Relaxed surfaces of BaTeIr2Nd2H12 (P21/m)

Miller indices refer to the conventional cell with roughly a = 4.8 Å, b = 4.7 Å, c = 20.2 Å, beta = 91.2°. A slab's termination, or an adsorbate's site, needn't be the most stable one. Unless it was free, the lattice is the bulk crystal's, which may come from another functional.

A (001) slab (2 Ba, 24 H, 4 Ir, 4 Nd and 2 Te atoms), relaxed in r2SCAN:
36
Lattice="4.6841 0 0 0 4.8283 0 0 0 32.3962" pbc="T T F"
Ba 1.171 1.759 7.964
Te 3.513 4.191 7.967
H 2.356 2.257 10.26
H 4.671 2.257 10.26
H 1.171 0.287 10.545
Ir 1.171 1.772 11.314
Nd 3.513 4.088 11.365
H 1.171 3.249 12.053
H 2.382 1.302 12.335
H 4.644 1.302 12.335
H 0.038 4.398 13.526
H 2.304 4.398 13.526
H 3.513 2.465 13.917
Nd 1.171 1.612 14.538
Ir 3.513 3.989 14.574
H 3.513 0.675 15.23
H 0.029 3.6 15.638
H 2.313 3.6 15.638
H 2.371 1.798 16.758
H 4.655 1.798 16.758
H 1.171 4.723 17.166
Ir 1.171 1.409 17.822
Nd 3.513 3.785 17.858
H 1.171 2.932 18.479
H 2.38 0.999 18.87
H 4.646 0.999 18.87
H 0.04 4.096 20.062
H 2.302 4.096 20.062
H 3.513 2.148 20.343
Nd 1.171 1.309 21.031
Ir 3.513 3.625 21.082
H 3.513 0.283 21.851
H 0.014 3.141 22.136
H 2.328 3.141 22.136
Te 1.171 1.207 24.429
Ba 3.513 3.639 24.432

A (110) slab (8 Ba, 96 H, 16 Ir, 16 Nd and 8 Te atoms), relaxed in r2SCAN:
144
Lattice="6.7271 0 0 -0.4085 20.1409 0 0 0 28.4073" pbc="T T F"
H 0.085 15.89 7.936
H 3.363 6.404 8.138
H 0.129 9.579 8.123
H 3.402 12.799 8.067
H 5.212 14.366 8.068
H 5.319 7.974 8.191
H 1.861 11.213 8.159
H 2.084 4.564 8.367
H 4.406 4.44 8.514
H 0.772 7.457 8.53
H 4.015 10.694 8.453
H 0.661 13.878 8.49
Ba 3.333 1.871 8.948
Ba -0.359 18.32 8.912
Te 2.993 18.277 8.864
Te -0.037 1.96 8.965
Ir 2.988 11.723 9.25
Ir 6.305 14.93 9.168
Ir 3.229 5.28 9.349
Ir 6.439 8.489 9.293
Nd 3.124 14.829 9.415
Nd -0.064 5.232 9.547
Nd 3.26 8.393 9.523
Nd -0.193 11.677 9.463
H 5.218 16.071 9.717
H 5.377 9.563 9.971
H 1.939 12.774 9.986
H 2.087 6.176 10.148
H 0.761 15.64 10.132
H 4.217 12.29 10.225
H 4.397 6.01 10.268
H 0.923 9.079 10.271
H 2.478 10.563 10.323
H 5.698 13.87 10.307
H 3.073 4.02 10.427
H 5.919 7.359 10.39
H 3.543 16.082 11.359
H 5.383 11.093 11.536
H 0.405 12.802 11.512
H 1.953 14.245 11.501
H 5.611 4.374 11.635
H 0.505 6.265 11.573
H 2.11 7.822 11.581
H 3.869 9.54 11.584
H 0.9 10.602 11.929
H 4.222 13.932 11.925
H 1.172 4.081 11.986
H 4.379 7.337 12.006
Nd 6.418 14.984 12.387
Te -0.341 18.297 12.396
Ba 3.026 18.405 12.403
Ba 0.033 1.691 12.455
Te 3.405 1.784 12.487
Nd 3.31 5.165 12.51
Nd -0.145 8.421 12.529
Nd 3.103 11.743 12.455
Ir 3.056 14.97 12.489
Ir 0.021 5.1 12.636
Ir 3.263 8.403 12.617
Ir -0.191 11.68 12.563
H 1.898 16.006 13.054
H 5.453 12.738 13.203
H 5.609 6.069 13.323
H 2.177 9.458 13.252
H 4.116 15.725 13.53
H 0.91 12.274 13.635
H 1.102 5.752 13.684
H 2.674 7.314 13.701
H 4.358 8.99 13.693
H 5.946 10.594 13.651
H 2.553 13.923 13.654
H 6.351 3.979 13.785
H 0.171 16.03 14.623
H 2.165 11.019 14.714
H 3.849 12.695 14.706
H 5.42 14.257 14.724
H 3.97 6.085 14.753
H 5.612 7.735 14.773
H 0.577 9.415 14.757
H 2.407 4.284 14.877
H 0.913 13.939 15.084
H 1.07 7.271 15.204
H 4.346 10.55 15.155
H 4.625 4.003 15.354
Ir -0.013 8.329 15.844
Ir 3.259 11.605 15.79
Ir -0.225 14.909 15.771
Ir 3.466 5.039 15.918
Nd -0.059 11.587 15.878
Nd 3.213 14.843 15.898
Te 3.118 18.225 15.92
Ba 3.496 1.604 16.004
Te 0.136 1.712 16.011
Nd 0.104 5.024 16.02
Nd 3.42 8.265 15.952
Ba -0.237 18.318 15.952
H 2.143 12.671 16.402
H 5.351 15.927 16.421
H 2.301 6.077 16.482
H 5.622 9.406 16.479
H 2.653 10.469 16.823
H 4.412 12.187 16.826
H 6.018 13.744 16.834
H 0.911 15.635 16.772
H 4.569 5.764 16.906
H 6.117 7.207 16.895
H 1.139 8.915 16.871
H 2.98 3.927 17.049
H 0.604 12.65 18.018
H 3.449 15.988 17.98
H 0.824 6.139 18.1
H 4.044 9.445 18.084
H 5.599 10.929 18.137
H 2.126 13.998 18.14
H 2.305 7.719 18.183
H 5.761 4.369 18.275
H 4.435 13.832 18.26
H 4.583 7.234 18.421
H 1.145 10.446 18.436
H 1.304 3.938 18.691
Nd -0.012 8.332 18.944
Nd 3.263 11.616 18.884
Nd -0.141 14.777 18.861
Nd 3.399 5.179 18.992
Ir 0.083 11.52 19.114
Ir 3.294 14.729 19.058
Ir 0.218 5.078 19.239
Ir 3.535 8.286 19.157
Te -0.168 18.048 19.442
Ba 0.155 1.688 19.495
Te 3.529 1.731 19.544
Ba 3.19 18.138 19.46
H 5.861 6.13 19.918
H 5.751 12.551 19.878
H 2.117 15.569 19.893
H 2.508 9.315 19.955
H 4.439 15.444 20.04
H 4.661 8.796 20.248
H 1.204 12.035 20.216
H 1.311 5.643 20.34
H 3.121 7.209 20.34
H 6.394 10.43 20.284
H 3.159 13.605 20.269
H 6.438 4.119 20.472
